Relaxed structures from a DFT study of these cases:
- a 2-atom Mn cluster on bare GaN(10-10)
- a single Mn adatom on bare GaN(10-10)
- a 3-atom Mn cluster on bare GaN(10-10)
- a 4-atom Mn cluster on bare GaN(10-10)
- a 5-atom Mn cluster on bare GaN(10-10)
- a 6-atom Mn cluster on bare GaN(10-10)

They can include metastable forms and reference structures, such as a clean host or a free molecule. Learned potentials proposed many of the starting structures, and made any amorphous part.

A slab (Ga48Mn5N48, net moment 5 μB), relaxed in r2SCAN+rVV10 with the first 48 atoms held:
101
Lattice="10.8451 0 0 -4.9375 9.0948 0 0 0 27.6" pbc="T T F"
N 8.517 0.959 2
N 0.464 2.475 2
N 3.256 3.991 2
N 6.048 5.507 2
N -2.005 7.022 2
N 0.787 8.538 2
Ga 1.319 0.9 2.248
Ga 4.111 2.416 2.248
Ga 6.903 3.932 2.248
Ga -1.15 5.448 2.248
Ga 1.642 6.964 2.248
Ga 4.434 8.479 2.248
Ga 6.825 0.746 2.797
Ga -1.228 2.262 2.797
Ga 1.564 3.778 2.797
Ga 4.356 5.293 2.797
Ga -3.697 6.809 2.797
Ga -0.904 8.325 2.797
N 3.105 0.939 2.882
N 5.898 2.455 2.882
N -2.156 3.97 2.882
N 0.637 5.486 2.882
N 3.429 7.002 2.882
N -4.624 8.518 2.882
N 7.118 0.207 4.729
N -0.935 1.723 4.729
N 1.857 3.238 4.729
N 4.649 4.754 4.729
N -3.404 6.27 4.729
N -0.612 7.786 4.729
Ga -0.011 0.02 4.779
Ga 2.781 1.536 4.779
Ga 5.573 3.052 4.779
Ga -2.48 4.567 4.779
Ga 0.312 6.083 4.779
Ga 3.105 7.599 4.779
N 1.699 0.199 5.649
Ga 8.215 1.514 5.622
N 4.491 1.715 5.649
Ga 0.162 3.03 5.622
N 7.284 3.231 5.649
Ga 2.955 4.546 5.622
N -0.77 4.747 5.649
Ga 5.747 6.062 5.622
N 2.023 6.263 5.649
Ga -2.306 7.578 5.622
N 4.815 7.778 5.649
Ga 0.486 9.093 5.622
Ga 1.383 0.763 7.488
N 8.514 0.965 7.493
Ga 4.192 2.288 7.486
N 0.467 2.481 7.475
Ga 6.981 3.8 7.509
N 3.252 3.99 7.472
Ga -1.083 5.312 7.494
N 6.047 5.514 7.491
Ga 1.717 6.831 7.491
N -2.003 7.024 7.472
Ga 4.505 8.339 7.501
N 0.783 8.536 7.473
Ga 6.795 0.758 8.375
N 3.099 0.959 8.358
Ga -1.222 2.3 8.377
N 5.882 2.475 8.403
Ga 1.559 3.798 8.399
N -2.16 4.005 8.422
Ga 4.326 5.301 8.385
N 0.626 5.503 8.382
Ga -3.687 6.84 8.389
N 3.405 7.021 8.405
Ga -0.92 8.342 8.386
N 6.207 8.54 8.392
Ga 2.789 1.53 10.175
N -0.92 1.718 10.249
N 1.867 3.247 10.223
N 4.643 4.737 10.243
Ga 0.347 6.038 10.212
N -0.604 7.757 10.203
N 7.114 0.17 10.262
Ga 5.603 3.047 10.282
Ga 8.373 4.533 10.316
N -3.368 6.268 10.269
Ga 3.147 7.558 10.284
Ga 5.879 9.078 10.266
Ga 8.143 1.644 10.862
Ga 5.682 6.183 10.861
N 1.693 0.206 11.065
N 4.483 1.702 11.126
N 4.819 7.772 11.147
Ga 5.385 0.004 11.161
Ga 0.211 3.007 11.227
N 7.28 3.226 11.155
N -0.741 4.723 11.203
N 2.04 6.227 11.182
Ga -2.296 7.593 11.279
Ga 2.978 4.483 11.357
Mn -0.872 5.81 12.837
Mn 1.401 7.093 12.794
Mn 1.685 0.996 12.857
Mn 3.837 2.508 12.873
Mn -1.012 8.493 13.474

A slab (Ga48Mn5N48, net moment 5 μB), relaxed in r2SCAN+rVV10 with the first 48 atoms held:
101
Lattice="10.8451 0 0 -4.9375 9.0948 0 0 0 27.6" pbc="T T F"
N 8.517 0.959 2
N 0.464 2.475 2
N 3.256 3.991 2
N 6.048 5.507 2
N -2.005 7.022 2
N 0.787 8.538 2
Ga 1.319 0.9 2.248
Ga 4.111 2.416 2.248
Ga 6.903 3.932 2.248
Ga -1.15 5.448 2.248
Ga 1.642 6.964 2.248
Ga 4.434 8.479 2.248
Ga 6.825 0.746 2.797
Ga -1.228 2.262 2.797
Ga 1.564 3.778 2.797
Ga 4.356 5.293 2.797
Ga -3.697 6.809 2.797
Ga -0.904 8.325 2.797
N 3.105 0.939 2.882
N 5.898 2.455 2.882
N -2.156 3.97 2.882
N 0.637 5.486 2.882
N 3.429 7.002 2.882
N -4.624 8.518 2.882
N 7.118 0.207 4.729
N -0.935 1.723 4.729
N 1.857 3.238 4.729
N 4.649 4.754 4.729
N -3.404 6.27 4.729
N -0.612 7.786 4.729
Ga -0.011 0.02 4.779
Ga 2.781 1.536 4.779
Ga 5.573 3.052 4.779
Ga -2.48 4.567 4.779
Ga 0.312 6.083 4.779
Ga 3.105 7.599 4.779
N 1.699 0.199 5.649
Ga 8.215 1.514 5.622
N 4.491 1.715 5.649
Ga 0.162 3.03 5.622
N 7.284 3.231 5.649
Ga 2.955 4.546 5.622
N -0.77 4.747 5.649
Ga 5.747 6.062 5.622
N 2.023 6.263 5.649
Ga -2.306 7.578 5.622
N 4.815 7.778 5.649
Ga 0.486 9.093 5.622
Ga 1.409 0.765 7.517
N 8.518 0.961 7.468
Ga 4.171 2.265 7.487
N 0.449 2.47 7.498
Ga 6.997 3.799 7.488
N 3.248 3.987 7.479
Ga -1.086 5.3 7.518
N 6.057 5.511 7.478
Ga 1.701 6.83 7.49
N -1.994 7.033 7.5
Ga 4.514 8.357 7.491
N 0.784 8.538 7.468
N 5.887 2.473 8.315
Ga 4.342 5.325 8.326
Ga 6.814 0.764 8.387
N 3.101 0.979 8.442
Ga 9.566 2.277 8.406
Ga 1.546 3.793 8.363
N 8.658 3.997 8.442
N 0.626 5.507 8.405
Ga -3.701 6.832 8.369
N 3.418 7.021 8.374
Ga -0.889 8.375 8.408
N -4.635 8.539 8.403
Ga 5.611 2.981 10.138
N 7.114 0.21 10.18
N 4.667 4.726 10.199
Ga 3.083 7.637 10.197
Ga 0.048 0.055 10.272
N 9.889 1.708 10.277
N 1.883 3.204 10.277
Ga 0.253 6.054 10.276
N 7.452 6.23 10.281
N -0.587 7.796 10.28
Ga 2.871 1.498 10.391
Ga 8.348 4.476 10.391
Ga 0.079 3.155 10.893
Ga 2.925 4.632 10.918
Ga -2.366 7.713 10.895
Ga 5.691 6.128 10.958
N 2.019 6.246 11.076
N 4.829 7.777 11.066
N 1.711 0.202 11.154
N 4.578 1.768 11.194
N 7.194 3.188 11.19
N -0.777 4.739 11.155
Ga 8.184 1.464 11.337
Ga 0.547 9.093 11.348
Mn 5.894 2.474 12.749
Mn 1.816 6.899 12.909
Mn 4.413 8.275 12.899
Mn 7.113 0.257 13.455
Mn 3.356 7.167 14.961

A slab (Ga48Mn5N48, net moment 5 μB), relaxed in r2SCAN+rVV10 with the first 48 atoms held:
101
Lattice="10.8451 0 0 -4.9375 9.0948 0 0 0 27.6" pbc="T T F"
N 8.517 0.959 2
N 0.464 2.475 2
N 3.256 3.991 2
N 6.048 5.507 2
N -2.005 7.022 2
N 0.787 8.538 2
Ga 1.319 0.9 2.248
Ga 4.111 2.416 2.248
Ga 6.903 3.932 2.248
Ga -1.15 5.448 2.248
Ga 1.642 6.964 2.248
Ga 4.434 8.479 2.248
Ga 6.825 0.746 2.797
Ga -1.228 2.262 2.797
Ga 1.564 3.778 2.797
Ga 4.356 5.293 2.797
Ga -3.697 6.809 2.797
Ga -0.904 8.325 2.797
N 3.105 0.939 2.882
N 5.898 2.455 2.882
N -2.156 3.97 2.882
N 0.637 5.486 2.882
N 3.429 7.002 2.882
N -4.624 8.518 2.882
N 7.118 0.207 4.729
N -0.935 1.723 4.729
N 1.857 3.238 4.729
N 4.649 4.754 4.729
N -3.404 6.27 4.729
N -0.612 7.786 4.729
Ga -0.011 0.02 4.779
Ga 2.781 1.536 4.779
Ga 5.573 3.052 4.779
Ga -2.48 4.567 4.779
Ga 0.312 6.083 4.779
Ga 3.105 7.599 4.779
N 1.699 0.199 5.649
Ga 8.215 1.514 5.622
N 4.491 1.715 5.649
Ga 0.162 3.03 5.622
N 7.284 3.231 5.649
Ga 2.955 4.546 5.622
N -0.77 4.747 5.649
Ga 5.747 6.062 5.622
N 2.023 6.263 5.649
Ga -2.306 7.578 5.622
N 4.815 7.778 5.649
Ga 0.486 9.093 5.622
Ga 1.378 0.765 7.488
N 8.52 0.969 7.504
Ga 4.191 2.293 7.49
N 0.459 2.473 7.469
Ga 6.996 3.794 7.516
N 3.256 3.993 7.469
Ga -1.09 5.3 7.488
N 6.034 5.5 7.494
Ga 1.736 6.832 7.488
N -2.009 7.023 7.481
Ga 4.495 8.336 7.517
N 0.798 8.543 7.476
N 0.627 5.505 8.317
Ga -0.906 8.361 8.337
Ga 6.81 0.761 8.39
N 3.093 0.956 8.367
Ga -1.216 2.309 8.407
N 5.888 2.476 8.396
Ga 1.55 3.796 8.382
N -2.157 4.012 8.443
Ga 4.307 5.311 8.398
Ga 7.131 6.822 8.354
N 3.399 7.03 8.441
N -4.635 8.536 8.404
Ga 0.342 6.017 10.139
Ga 2.765 1.567 10.187
N 1.855 3.235 10.177
N -0.586 7.763 10.202
N 7.109 0.165 10.294
N -0.912 1.731 10.282
Ga 5.64 3.081 10.259
N 4.636 4.739 10.269
N -3.379 6.229 10.272
Ga 5.838 9.087 10.272
Ga -2.384 4.524 10.396
Ga 3.086 7.524 10.387
Ga 8.149 1.639 10.895
Ga 5.664 6.189 10.888
Ga -2.334 7.665 10.873
N 4.505 1.72 11.027
Ga 5.372 0.03 11.112
N 1.699 0.178 11.083
N 7.297 3.229 11.153
N -0.675 4.796 11.208
N 1.943 6.215 11.174
N 4.809 7.773 11.157
Ga 0.223 3.027 11.348
Ga 2.932 4.503 11.283
Mn 0.696 5.508 12.745
Mn 1.446 0.855 12.906
Mn 4.189 2.059 12.88
Mn 1.973 3.278 13.384
Mn 3.054 1.048 14.967

A slab (Ga48Mn5N48, net moment 5 μB), relaxed in PBEsol with the first 48 atoms held:
101
Lattice="10.8451 0 0 -4.9375 9.0948 0 0 0 27.6" pbc="T T F"
N 8.517 0.959 2
N 0.464 2.475 2
N 3.256 3.991 2
N 6.048 5.507 2
N -2.005 7.022 2
N 0.787 8.538 2
Ga 1.319 0.9 2.248
Ga 4.111 2.416 2.248
Ga 6.903 3.932 2.248
Ga -1.15 5.448 2.248
Ga 1.642 6.964 2.248
Ga 4.434 8.479 2.248
Ga 6.825 0.746 2.797
Ga -1.228 2.262 2.797
Ga 1.564 3.778 2.797
Ga 4.356 5.293 2.797
Ga -3.697 6.809 2.797
Ga -0.904 8.325 2.797
N 3.105 0.939 2.882
N 5.898 2.455 2.882
N -2.156 3.97 2.882
N 0.637 5.486 2.882
N 3.429 7.002 2.882
N -4.624 8.518 2.882
N 7.118 0.207 4.729
N -0.935 1.723 4.729
N 1.857 3.238 4.729
N 4.649 4.754 4.729
N -3.404 6.27 4.729
N -0.612 7.786 4.729
Ga -0.011 0.02 4.779
Ga 2.781 1.536 4.779
Ga 5.573 3.052 4.779
Ga -2.48 4.567 4.779
Ga 0.312 6.083 4.779
Ga 3.105 7.599 4.779
N 1.699 0.199 5.649
Ga 8.215 1.514 5.622
N 4.491 1.715 5.649
Ga 0.162 3.03 5.622
N 7.284 3.231 5.649
Ga 2.955 4.546 5.622
N -0.77 4.747 5.649
Ga 5.747 6.062 5.622
N 2.023 6.263 5.649
Ga -2.306 7.578 5.622
N 4.815 7.778 5.649
Ga 0.486 9.093 5.622
Ga 1.377 0.762 7.486
N 8.513 0.965 7.502
Ga 4.198 2.292 7.485
N 0.461 2.478 7.475
Ga 6.984 3.8 7.519
N 3.257 3.994 7.475
Ga -1.087 5.312 7.497
N 6.044 5.514 7.502
Ga 1.721 6.834 7.495
N -2.009 7.022 7.472
Ga 4.502 8.336 7.513
N 0.79 8.539 7.471
N 3.1 0.956 8.343
Ga 6.795 0.755 8.396
Ga -1.224 2.3 8.394
N 5.883 2.477 8.416
Ga 1.556 3.798 8.384
N -2.156 4.01 8.444
Ga 4.324 5.302 8.408
N 0.627 5.502 8.383
Ga -3.687 6.839 8.404
N 3.398 7.019 8.434
Ga -0.914 8.34 8.374
N -4.637 8.543 8.409
Ga 2.793 1.533 10.149
N 1.86 3.237 10.201
Ga 0.349 6.028 10.214
N -0.597 7.753 10.176
N 7.107 0.166 10.283
N -0.915 1.722 10.276
Ga 5.617 3.053 10.298
N 4.636 4.73 10.279
N -3.362 6.269 10.289
Ga 3.139 7.555 10.33
Ga 5.864 9.076 10.284
Ga 8.382 4.534 10.35
Ga 8.139 1.64 10.879
Ga 5.683 6.184 10.877
N 1.703 0.2 11.059
N 4.493 1.693 11.108
Ga 0.231 3.004 11.249
N 7.287 3.226 11.178
N 2.042 6.193 11.235
N 4.82 7.771 11.171
Ga 0.447 9.061 11.222
N -0.733 4.739 11.267
Ga -2.25 7.578 11.275
Ga 2.971 4.414 11.373
Mn 1.205 7.032 12.703
Mn 1.922 0.868 12.785
Mn 3.707 2.269 12.772
Mn -0.776 5.946 12.78
Mn -1.018 8.509 13.472

A slab (Ga48Mn5N48, net moment 5 μB), relaxed in rev-vdW-DF2 with the first 48 atoms held:
101
Lattice="10.8451 0 0 -4.9375 9.0948 0 0 0 27.6" pbc="T T F"
N 8.517 0.959 2
N 0.464 2.475 2
N 3.256 3.991 2
N 6.048 5.507 2
N -2.005 7.022 2
N 0.787 8.538 2
Ga 1.319 0.9 2.248
Ga 4.111 2.416 2.248
Ga 6.903 3.932 2.248
Ga -1.15 5.448 2.248
Ga 1.642 6.964 2.248
Ga 4.434 8.479 2.248
Ga 6.825 0.746 2.797
Ga -1.228 2.262 2.797
Ga 1.564 3.778 2.797
Ga 4.356 5.293 2.797
Ga -3.697 6.809 2.797
Ga -0.904 8.325 2.797
N 3.105 0.939 2.882
N 5.898 2.455 2.882
N -2.156 3.97 2.882
N 0.637 5.486 2.882
N 3.429 7.002 2.882
N -4.624 8.518 2.882
N 7.118 0.207 4.729
N -0.935 1.723 4.729
N 1.857 3.238 4.729
N 4.649 4.754 4.729
N -3.404 6.27 4.729
N -0.612 7.786 4.729
Ga -0.011 0.02 4.779
Ga 2.781 1.536 4.779
Ga 5.573 3.052 4.779
Ga -2.48 4.567 4.779
Ga 0.312 6.083 4.779
Ga 3.105 7.599 4.779
N 1.699 0.199 5.649
Ga 8.215 1.514 5.622
N 4.491 1.715 5.649
Ga 0.162 3.03 5.622
N 7.284 3.231 5.649
Ga 2.955 4.546 5.622
N -0.77 4.747 5.649
Ga 5.747 6.062 5.622
N 2.023 6.263 5.649
Ga -2.306 7.578 5.622
N 4.815 7.778 5.649
Ga 0.486 9.093 5.622
Ga 1.381 0.758 7.506
N 8.514 0.966 7.514
Ga 4.198 2.288 7.504
N 0.463 2.48 7.491
Ga 6.985 3.797 7.537
N 3.254 3.993 7.49
Ga -1.084 5.307 7.516
N 6.044 5.514 7.514
Ga 1.722 6.829 7.514
N -2.007 7.023 7.487
Ga 4.505 8.334 7.53
N 0.787 8.539 7.487
Ga 6.799 0.752 8.425
N 3.099 0.957 8.386
Ga -1.222 2.295 8.426
Ga 1.56 3.793 8.428
Ga 4.328 5.297 8.437
N 0.627 5.502 8.421
Ga -3.685 6.833 8.435
Ga -0.913 8.335 8.415
N -4.637 8.542 8.444
N 5.882 2.476 8.453
N -2.158 4.008 8.479
N 3.401 7.02 8.465
Ga 2.797 1.527 10.208
N -0.601 7.755 10.235
N 7.108 0.167 10.323
N -0.914 1.722 10.318
N 1.864 3.24 10.262
N 4.635 4.729 10.319
Ga 0.348 6.029 10.265
N -3.362 6.269 10.331
Ga 5.874 9.073 10.335
Ga 5.612 3.042 10.35
Ga 8.383 4.53 10.4
Ga 3.143 7.554 10.371
Ga 8.145 1.633 10.962
Ga 5.687 6.175 10.958
N 1.703 0.205 11.143
N 4.487 1.691 11.194
N 4.82 7.774 11.244
Ga 0.232 2.996 11.329
N 7.281 3.227 11.254
N -0.733 4.74 11.328
N 2.035 6.21 11.293
Ga 0.453 9.059 11.283
Ga 2.975 4.433 11.447
Ga -2.259 7.573 11.352
Mn 1.265 7.04 12.825
Mn 1.843 0.916 12.899
Mn 3.75 2.341 12.901
Mn -0.792 5.903 12.895
Mn -1.022 8.496 13.578

A slab (Ga48Mn5N48, net moment 5 μB), relaxed in PBEsol with the first 48 atoms held:
101
Lattice="10.8451 0 0 -4.9375 9.0948 0 0 0 27.6" pbc="T T F"
N 8.517 0.959 2
N 0.464 2.475 2
N 3.256 3.991 2
N 6.048 5.507 2
N -2.005 7.022 2
N 0.787 8.538 2
Ga 1.319 0.9 2.248
Ga 4.111 2.416 2.248
Ga 6.903 3.932 2.248
Ga -1.15 5.448 2.248
Ga 1.642 6.964 2.248
Ga 4.434 8.479 2.248
Ga 6.825 0.746 2.797
Ga -1.228 2.262 2.797
Ga 1.564 3.778 2.797
Ga 4.356 5.293 2.797
Ga -3.697 6.809 2.797
Ga -0.904 8.325 2.797
N 3.105 0.939 2.882
N 5.898 2.455 2.882
N -2.156 3.97 2.882
N 0.637 5.486 2.882
N 3.429 7.002 2.882
N -4.624 8.518 2.882
N 7.118 0.207 4.729
N -0.935 1.723 4.729
N 1.857 3.238 4.729
N 4.649 4.754 4.729
N -3.404 6.27 4.729
N -0.612 7.786 4.729
Ga -0.011 0.02 4.779
Ga 2.781 1.536 4.779
Ga 5.573 3.052 4.779
Ga -2.48 4.567 4.779
Ga 0.312 6.083 4.779
Ga 3.105 7.599 4.779
N 1.699 0.199 5.649
Ga 8.215 1.514 5.622
N 4.491 1.715 5.649
Ga 0.162 3.03 5.622
N 7.284 3.231 5.649
Ga 2.955 4.546 5.622
N -0.77 4.747 5.649
Ga 5.747 6.062 5.622
N 2.023 6.263 5.649
Ga -2.306 7.578 5.622
N 4.815 7.778 5.649
Ga 0.486 9.093 5.622
Ga 1.412 0.768 7.523
N 8.526 0.966 7.465
Ga 4.166 2.271 7.489
N 0.458 2.477 7.509
Ga 6.995 3.807 7.489
N 3.249 3.989 7.483
Ga -1.089 5.297 7.523
N 6.053 5.511 7.483
Ga 1.699 6.824 7.49
N -2.003 7.029 7.509
Ga 4.52 8.356 7.49
N 0.776 8.534 7.466
N 5.885 2.477 8.334
Ga 6.814 0.766 8.356
Ga 9.576 2.28 8.41
Ga 1.564 3.796 8.399
Ga 4.341 5.32 8.353
N 0.623 5.502 8.412
Ga 7.133 6.82 8.398
N 3.421 7.016 8.357
Ga -0.897 8.37 8.41
N -4.63 8.538 8.412
N 3.107 0.985 8.466
N 8.65 3.994 8.465
N 7.123 0.198 10.13
Ga 5.593 3.017 10.139
N 4.66 4.733 10.215
Ga 3.093 7.621 10.17
Ga 0.063 0.05 10.279
N 9.903 1.707 10.283
N 1.909 3.219 10.323
Ga 0.247 6.037 10.278
N 7.43 6.216 10.322
N -0.595 7.782 10.282
Ga 2.86 1.499 10.412
Ga 8.353 4.481 10.412
Ga 0.096 3.156 10.908
Ga -2.376 7.703 10.908
Ga 2.956 4.631 11.098
Ga 5.675 6.108 11.087
N 2.008 6.26 11.056
N 4.825 7.789 11.058
N 1.716 0.199 11.184
N 4.594 1.74 11.236
N 7.205 3.16 11.238
N -0.779 4.732 11.183
Ga 8.214 1.399 11.296
Ga 0.583 9.03 11.294
Mn 5.986 2.288 12.529
Mn 1.868 6.985 12.808
Mn 4.291 8.304 12.81
Mn 7.102 0.225 13.264
Mn 3.228 7.368 14.674

A slab (Ga48Mn5N48, net moment 5 μB), relaxed in rev-vdW-DF2 with the first 48 atoms held:
101
Lattice="10.8451 0 0 -4.9375 9.0948 0 0 0 27.6" pbc="T T F"
N 8.517 0.959 2
N 0.464 2.475 2
N 3.256 3.991 2
N 6.048 5.507 2
N -2.005 7.022 2
N 0.787 8.538 2
Ga 1.319 0.9 2.248
Ga 4.111 2.416 2.248
Ga 6.903 3.932 2.248
Ga -1.15 5.448 2.248
Ga 1.642 6.964 2.248
Ga 4.434 8.479 2.248
Ga 6.825 0.746 2.797
Ga -1.228 2.262 2.797
Ga 1.564 3.778 2.797
Ga 4.356 5.293 2.797
Ga -3.697 6.809 2.797
Ga -0.904 8.325 2.797
N 3.105 0.939 2.882
N 5.898 2.455 2.882
N -2.156 3.97 2.882
N 0.637 5.486 2.882
N 3.429 7.002 2.882
N -4.624 8.518 2.882
N 7.118 0.207 4.729
N -0.935 1.723 4.729
N 1.857 3.238 4.729
N 4.649 4.754 4.729
N -3.404 6.27 4.729
N -0.612 7.786 4.729
Ga -0.011 0.02 4.779
Ga 2.781 1.536 4.779
Ga 5.573 3.052 4.779
Ga -2.48 4.567 4.779
Ga 0.312 6.083 4.779
Ga 3.105 7.599 4.779
N 1.699 0.199 5.649
Ga 8.215 1.514 5.622
N 4.491 1.715 5.649
Ga 0.162 3.03 5.622
N 7.284 3.231 5.649
Ga 2.955 4.546 5.622
N -0.77 4.747 5.649
Ga 5.747 6.062 5.622
N 2.023 6.263 5.649
Ga -2.306 7.578 5.622
N 4.815 7.778 5.649
Ga 0.486 9.093 5.622
Ga 1.411 0.761 7.543
N 8.523 0.965 7.482
Ga 4.169 2.263 7.507
N 0.453 2.474 7.52
Ga 6.999 3.8 7.507
N 3.249 3.989 7.498
Ga -1.084 5.296 7.544
N 6.055 5.512 7.498
Ga 1.702 6.823 7.511
N -1.999 7.031 7.521
Ga 4.52 8.352 7.511
N 0.779 8.536 7.482
Ga 6.818 0.758 8.403
Ga 9.576 2.275 8.444
N 5.888 2.473 8.36
Ga 1.557 3.79 8.419
Ga 4.345 5.317 8.38
Ga 7.141 6.821 8.422
N 3.42 7.017 8.41
Ga -0.893 8.366 8.445
N 3.104 0.982 8.497
N 8.654 3.996 8.496
N 0.626 5.505 8.457
N -4.635 8.537 8.456
N 7.119 0.204 10.202
Ga 5.606 2.99 10.188
Ga 3.092 7.623 10.243
Ga 0.057 0.044 10.342
N 9.896 1.706 10.332
N 4.664 4.729 10.265
Ga 0.255 6.041 10.343
N -0.59 7.789 10.333
N 1.895 3.213 10.352
N 7.439 6.225 10.355
Ga 2.867 1.498 10.462
Ga 8.35 4.477 10.461
Ga 0.089 3.148 10.995
Ga -2.366 7.702 10.995
Ga 2.945 4.622 11.1
Ga 5.689 6.108 11.12
N 2.014 6.261 11.174
N 4.82 7.786 11.171
N 1.713 0.206 11.26
N 4.591 1.76 11.29
N 7.193 3.172 11.287
N -0.782 4.739 11.26
Ga 8.203 1.428 11.378
Ga 0.566 9.058 11.383
Mn 5.944 2.378 12.724
Mn 1.84 6.995 12.951
Mn 4.308 8.321 12.95
Mn 7.096 0.264 13.401
Mn 3.296 7.245 14.844

A slab (Ga48Mn6N48, net moment 2 μB), relaxed in r2SCAN+rVV10 with the first 48 atoms held:
102
Lattice="10.8451 0 0 -4.9375 9.0948 0 0 0 27.6" pbc="T T F"
N 8.517 0.959 2
N 0.464 2.475 2
N 3.256 3.991 2
N 6.048 5.507 2
N -2.005 7.022 2
N 0.787 8.538 2
Ga 1.319 0.9 2.248
Ga 4.111 2.416 2.248
Ga 6.903 3.932 2.248
Ga -1.15 5.448 2.248
Ga 1.642 6.964 2.248
Ga 4.434 8.479 2.248
Ga 6.825 0.746 2.797
Ga -1.228 2.262 2.797
Ga 1.564 3.778 2.797
Ga 4.356 5.293 2.797
Ga -3.697 6.809 2.797
Ga -0.904 8.325 2.797
N 3.105 0.939 2.882
N 5.898 2.455 2.882
N -2.156 3.97 2.882
N 0.637 5.486 2.882
N 3.429 7.002 2.882
N -4.624 8.518 2.882
N 7.118 0.207 4.729
N -0.935 1.723 4.729
N 1.857 3.238 4.729
N 4.649 4.754 4.729
N -3.404 6.27 4.729
N -0.612 7.786 4.729
Ga -0.011 0.02 4.779
Ga 2.781 1.536 4.779
Ga 5.573 3.052 4.779
Ga -2.48 4.567 4.779
Ga 0.312 6.083 4.779
Ga 3.105 7.599 4.779
N 1.699 0.199 5.649
Ga 8.215 1.514 5.622
N 4.491 1.715 5.649
Ga 0.162 3.03 5.622
N 7.284 3.231 5.649
Ga 2.955 4.546 5.622
N -0.77 4.747 5.649
Ga 5.747 6.062 5.622
N 2.023 6.263 5.649
Ga -2.306 7.578 5.622
N 4.815 7.778 5.649
Ga 0.486 9.093 5.622
Ga 1.381 0.755 7.511
N 8.519 0.968 7.491
Ga 4.177 2.276 7.493
N 0.462 2.471 7.476
Ga 6.979 3.797 7.503
N 3.247 3.986 7.461
Ga -1.078 5.312 7.495
N 6.057 5.521 7.487
Ga 1.706 6.837 7.477
N -1.997 7.029 7.471
Ga 4.521 8.356 7.5
N 0.781 8.541 7.469
Ga 4.333 5.296 8.347
Ga 6.786 0.77 8.37
N 3.087 0.949 8.393
Ga -1.217 2.284 8.397
N 5.869 2.48 8.395
Ga 1.552 3.797 8.382
N -2.16 3.991 8.402
N 0.634 5.514 8.385
Ga -3.67 6.846 8.396
N 3.419 7.021 8.369
Ga -0.91 8.338 8.42
N 6.2 8.54 8.472
N 7.108 0.219 10.227
Ga 2.807 1.466 10.234
N 1.879 3.212 10.184
N 4.639 4.718 10.2
Ga 0.315 6.098 10.215
Ga 3.075 7.619 10.17
N -0.609 7.806 10.228
N -0.902 1.688 10.301
Ga 5.596 3.01 10.281
Ga 8.368 4.547 10.278
N -3.36 6.288 10.262
Ga 5.909 9.046 10.381
Ga 5.72 6.122 10.819
Ga 8.136 1.661 10.866
N 7.277 3.249 11.138
N -0.746 4.727 11.105
N 4.485 1.718 11.197
Ga 0.21 3.065 11.209
Ga 2.946 4.517 11.197
N 2.031 6.318 11.167
N 4.744 7.676 11.248
N 1.715 0.176 11.275
Ga -2.187 7.521 11.443
Ga 0.484 9.073 11.359
Mn 3.518 6.77 12.746
Mn 1.43 1.347 12.823
Mn 3.75 2.481 12.874
Mn -0.936 5.549 12.923
Mn 1.022 7.152 12.969
Mn 1.721 4.378 13.526

A slab (Ga48Mn6N48), relaxed in r2SCAN+rVV10 with the first 48 atoms held:
102
Lattice="10.8451 0 0 -4.9375 9.0948 0 0 0 27.6" pbc="T T F"
N 8.517 0.959 2
N 0.464 2.475 2
N 3.256 3.991 2
N 6.048 5.507 2
N -2.005 7.022 2
N 0.787 8.538 2
Ga 1.319 0.9 2.248
Ga 4.111 2.416 2.248
Ga 6.903 3.932 2.248
Ga -1.15 5.448 2.248
Ga 1.642 6.964 2.248
Ga 4.434 8.479 2.248
Ga 6.825 0.746 2.797
Ga -1.228 2.262 2.797
Ga 1.564 3.778 2.797
Ga 4.356 5.293 2.797
Ga -3.697 6.809 2.797
Ga -0.904 8.325 2.797
N 3.105 0.939 2.882
N 5.898 2.455 2.882
N -2.156 3.97 2.882
N 0.637 5.486 2.882
N 3.429 7.002 2.882
N -4.624 8.518 2.882
N 7.118 0.207 4.729
N -0.935 1.723 4.729
N 1.857 3.238 4.729
N 4.649 4.754 4.729
N -3.404 6.27 4.729
N -0.612 7.786 4.729
Ga -0.011 0.02 4.779
Ga 2.781 1.536 4.779
Ga 5.573 3.052 4.779
Ga -2.48 4.567 4.779
Ga 0.312 6.083 4.779
Ga 3.105 7.599 4.779
N 1.699 0.199 5.649
Ga 8.215 1.514 5.622
N 4.491 1.715 5.649
Ga 0.162 3.03 5.622
N 7.284 3.231 5.649
Ga 2.955 4.546 5.622
N -0.77 4.747 5.649
Ga 5.747 6.062 5.622
N 2.023 6.263 5.649
Ga -2.306 7.578 5.622
N 4.815 7.778 5.649
Ga 0.486 9.093 5.622
Ga 1.387 0.76 7.491
N 8.502 0.952 7.493
Ga 4.197 2.282 7.491
N 0.464 2.48 7.479
Ga 6.972 3.799 7.507
N 3.267 3.993 7.471
Ga -1.082 5.318 7.492
N 6.046 5.517 7.497
Ga 1.719 6.836 7.492
N -2.005 7.026 7.47
Ga 4.506 8.331 7.51
N 0.784 8.538 7.468
Ga 9.6 2.283 8.341
Ga 6.782 0.748 8.403
N 3.094 0.96 8.361
N 5.884 2.476 8.406
Ga 1.579 3.81 8.363
N -2.159 3.999 8.415
Ga 4.329 5.309 8.406
N 0.627 5.503 8.385
Ga -3.686 6.846 8.391
N 3.402 7.022 8.413
Ga -0.913 8.345 8.39
N -4.636 8.547 8.406
Ga 2.805 1.499 10.195
N 1.88 3.231 10.205
Ga 0.346 6.092 10.212
N -0.592 7.782 10.188
N 7.1 0.166 10.274
N 9.916 1.696 10.259
Ga 5.591 3.04 10.291
Ga 8.334 4.541 10.294
N 4.64 4.739 10.264
N -3.364 6.278 10.272
Ga 3.132 7.561 10.308
Ga 5.903 9.058 10.299
Ga 8.115 1.63 10.873
Ga 0.138 3.128 10.858
Ga 5.687 6.184 10.892
N 1.701 0.217 11.108
N 4.487 1.707 11.118
N 4.815 7.77 11.148
N 7.281 3.227 11.15
N -0.756 4.739 11.178
N 2.039 6.211 11.169
Ga -2.233 7.583 11.271
Ga 0.465 9.068 11.321
Ga 2.98 4.476 11.383
Mn 3.755 2.394 12.847
Mn -1.06 5.614 12.94
Mn 1.317 6.786 12.892
Mn 1.966 0.407 13.023
Mn -0.684 8.352 13.567
Mn -2.871 7.125 14.127
